Relaxed structures: I4/mmm Sr3Ti2O7(001) on P63/mmc WS2(0001)

3 cells of Sr3Ti2O7(001) on 5 of WS2(0001), with [1-10] along [1-100]; the film is strained by −0.4% and −4.2% in the plane and +1.8% along its normal. The learned potential PET-MAD placed the film on the substrate, for up to three pairs of terminations. DFT then relaxed up to 6 Å on each side of the interface, with the rest of the substrate held and the rest of the film rigid, and the same atoms of each slab alone.

The interface (42 O, 40 S, 18 Sr, 12 Ti and 20 W atoms), relaxed in r2SCAN+rVV10:
132
Lattice="0 5.4861 0 -7.9185 -2.7431 0 0 0 56" pbc="T T F"
S -6.334 -1.83 6.588
S -7.917 0.913 6.588
S -4.75 0.913 6.588
S -1.582 0.913 6.588
S -3.166 3.656 6.588
W -4.752 -0.916 8.149
W -6.335 1.827 8.149
W -3.168 1.827 8.149
W -0.001 1.827 8.149
W -1.584 4.57 8.149
S -6.335 -1.829 9.712
S -4.751 0.914 9.712
S -1.584 0.914 9.712
S -3.167 3.657 9.712
S 0 3.657 9.712
S -4.751 -0.914 12.764
S -6.335 1.829 12.764
S -3.167 1.829 12.764
S 0 1.829 12.764
S -1.584 4.572 12.764
W -6.335 -1.829 14.326
W -4.751 0.914 14.326
W -1.584 0.914 14.326
W -3.167 3.657 14.326
W 0 3.657 14.326
S -4.751 -0.914 15.888
S -6.335 1.829 15.888
S -3.167 1.829 15.888
S 0 1.829 15.888
S -1.584 4.572 15.888
S -6.335 -1.829 18.974
S -4.751 0.914 18.974
S -1.584 0.914 18.974
S -3.167 3.657 18.974
S 0 3.657 18.974
W -4.751 -0.914 20.536
W -6.335 1.829 20.536
W -3.167 1.829 20.536
W 0 1.829 20.536
W -1.584 4.572 20.536
S -6.335 -1.829 22.098
S -4.751 0.914 22.098
S -1.584 0.914 22.098
S -3.167 3.657 22.098
S 0 3.657 22.098
S -7.916 -0.907 25.194
S -4.749 -0.903 25.197
S -6.332 1.839 25.196
S -3.166 1.838 25.195
S -1.582 4.578 25.194
W -6.334 -1.818 26.758
W -7.916 0.921 26.757
W -4.748 0.928 26.758
W -1.582 0.921 26.756
W -3.165 3.666 26.758
S -4.748 -0.905 28.32
S -6.337 1.838 28.323
S -3.158 1.838 28.324
S -0.006 1.837 28.322
S -1.577 4.581 28.32
O -7.183 0.465 31.186
O -1.905 0.49 31.187
O -4.545 3.18 31.183
Sr -7.184 -2.272 31.345
Sr -4.545 0.485 31.342
Sr -1.906 3.201 31.347
Ti -7.184 0.468 33.133
Ti -1.906 0.47 33.132
Ti -4.545 3.212 33.133
O -5.865 -0.908 33.159
O -3.23 -0.899 33.151
O -5.863 1.835 33.173
O -3.22 1.845 33.181
O -0.58 1.833 33.173
O -0.59 4.576 33.16
Sr -7.184 -2.274 35.161
O -7.184 0.466 35.154
Sr -4.544 0.469 35.16
O -1.905 0.459 35.154
O -4.545 3.216 35.153
Sr -1.905 3.212 35.161
O -5.866 -0.906 37.131
O -3.224 -0.906 37.132
O -5.864 1.837 37.132
O -3.226 1.837 37.131
O -0.585 1.837 37.132
O -0.587 4.58 37.131
Ti -7.184 0.468 37.155
Ti -1.905 0.468 37.155
Ti -4.544 3.211 37.155
Sr -7.184 -2.275 38.984
Sr -4.545 0.468 38.984
Sr -1.905 3.211 38.984
O -7.184 0.467 39.149
O -1.905 0.467 39.149
O -4.545 3.21 39.149
O -7.184 -2.279 41.485
O -4.545 0.464 41.485
O -1.905 3.207 41.485
Sr -7.184 0.469 41.649
Sr -1.905 0.469 41.649
Sr -4.545 3.212 41.649
Ti -7.184 -2.276 43.478
O -5.864 -0.906 43.504
O -3.226 -0.907 43.501
Ti -4.544 0.467 43.478
O -5.866 1.836 43.501
O -3.224 1.837 43.504
O -0.587 1.836 43.501
Ti -1.905 3.21 43.478
O -0.585 4.58 43.504
O -7.184 -2.279 45.473
Sr -7.182 0.47 45.461
O -4.545 0.464 45.473
Sr -1.903 0.47 45.461
Sr -4.542 3.213 45.461
O -1.905 3.207 45.473
Ti -7.183 -2.275 47.502
O -5.863 -0.908 47.467
O -3.226 -0.909 47.467
Ti -4.543 0.468 47.502
O -5.866 1.834 47.467
O -3.224 1.835 47.467
O -0.587 1.834 47.467
Ti -1.904 3.211 47.502
O -0.584 4.578 47.467
Sr -7.182 0.471 49.278
Sr -1.903 0.471 49.278
Sr -4.542 3.214 49.278
O -7.184 -2.281 49.447
O -4.545 0.462 49.447
O -1.905 3.205 49.447

The strained slab of I4/mmm Sr3Ti2O7(001) alone (42 O, 18 Sr and 12 Ti atoms), relaxed in r2SCAN+rVV10:
72
Lattice="0 5.4861 0 -7.9185 -2.7431 0 0 0 32" pbc="T T F"
O -7.186 0.467 6.866
O -1.907 0.468 6.866
O -4.546 3.208 6.866
Sr -7.186 -2.271 7.037
Sr -4.547 0.473 7.037
Sr -1.907 3.215 7.037
O -5.866 -0.903 8.848
O -3.224 -0.907 8.848
Ti -7.186 0.471 8.813
Ti -1.907 0.471 8.812
O -5.867 1.84 8.848
O -3.229 1.837 8.849
O -0.587 1.839 8.849
Ti -4.547 3.214 8.812
O -0.588 4.582 8.848
O -7.186 0.468 10.838
O -1.907 0.467 10.838
O -4.547 3.211 10.838
Sr -1.907 3.215 10.85
Sr -7.186 -2.272 10.85
Sr -4.546 0.472 10.85
O -5.868 -0.904 12.814
O -3.227 -0.904 12.815
Ti -7.186 0.47 12.838
Ti -1.907 0.47 12.838
O -5.866 1.839 12.815
O -3.228 1.839 12.814
O -0.587 1.839 12.815
Ti -4.546 3.213 12.838
O -0.589 4.582 12.814
Sr -7.186 -2.273 14.667
Sr -4.547 0.47 14.667
Sr -1.907 3.213 14.667
O -7.186 0.469 14.832
O -1.907 0.469 14.832
O -4.547 3.212 14.832
O -7.186 -2.277 17.168
O -4.547 0.466 17.168
O -1.907 3.209 17.168
Sr -7.186 0.471 17.332
Sr -1.907 0.471 17.332
Sr -4.547 3.214 17.332
Ti -7.186 -2.274 19.161
O -5.866 -0.904 19.187
O -3.229 -0.905 19.184
Ti -4.546 0.469 19.161
O -5.868 1.838 19.184
O -3.227 1.839 19.187
O -0.589 1.838 19.184
Ti -1.907 3.212 19.161
O -0.587 4.582 19.187
Sr -7.184 0.472 21.144
Sr -1.905 0.472 21.144
Sr -4.544 3.215 21.144
O -7.186 -2.277 21.156
O -4.547 0.466 21.156
O -1.907 3.209 21.156
Ti -7.185 -2.273 23.185
O -5.866 -0.906 23.15
O -3.228 -0.907 23.15
Ti -4.545 0.47 23.185
O -5.868 1.836 23.15
O -3.226 1.837 23.15
O -0.589 1.837 23.15
Ti -1.906 3.213 23.185
O -0.587 4.58 23.15
Sr -7.184 0.473 24.961
Sr -1.905 0.473 24.961
Sr -4.545 3.216 24.961
O -7.186 -2.279 25.13
O -4.547 0.464 25.13
O -1.907 3.207 25.13
